Relaxed structures from a DFT study of a free-standing (-201) film of 2 cation layers cut from β (C2/m) Ga2O3; indexed on a 12.2 × 3.0 × 5.8 Å cell, bare

They can include metastable forms, forms that only their symmetry keeps from distorting, and reference structures, such as a clean host or a free molecule. Many lattices were held, and may come from another functional. Learned potentials proposed many of the starting structures, and made any amorphous part.

A film (4 Ga and 6 O atoms), relaxed in r2SCAN+rVV10:
10
Lattice="3.0421 0 0 1.521 7.3714 0 0 0 17.9" pbc="T T F"
O 3.047 5.905 6.979
Ga 1.526 5.165 7.59
O 3.047 1.064 7.862
Ga 1.526 0.163 8.539
O 1.526 3.624 8.614
O 1.526 6.247 9.287
Ga 3.047 2.338 9.365
O 1.526 1.437 10.041
Ga 1.525 4.706 10.31
O 3.047 3.965 10.921

A film (4 Ga and 6 O atoms), relaxed in r2SCAN+rVV10:
10
Lattice="3.0421 0 0 1.521 7.3714 0 0 0 18.7" pbc="T T F"
O 2.883 5.226 6.98
Ga 1.362 4.917 7.806
O 1.361 3.172 8.676
O 1.362 5.91 9.486
Ga 2.882 2.752 9.636
O 2.883 0.962 9.997
Ga 2.884 7.15 10.071
O 2.883 3.817 11.143
Ga 1.363 5.067 11.294
O 2.884 6.243 11.72
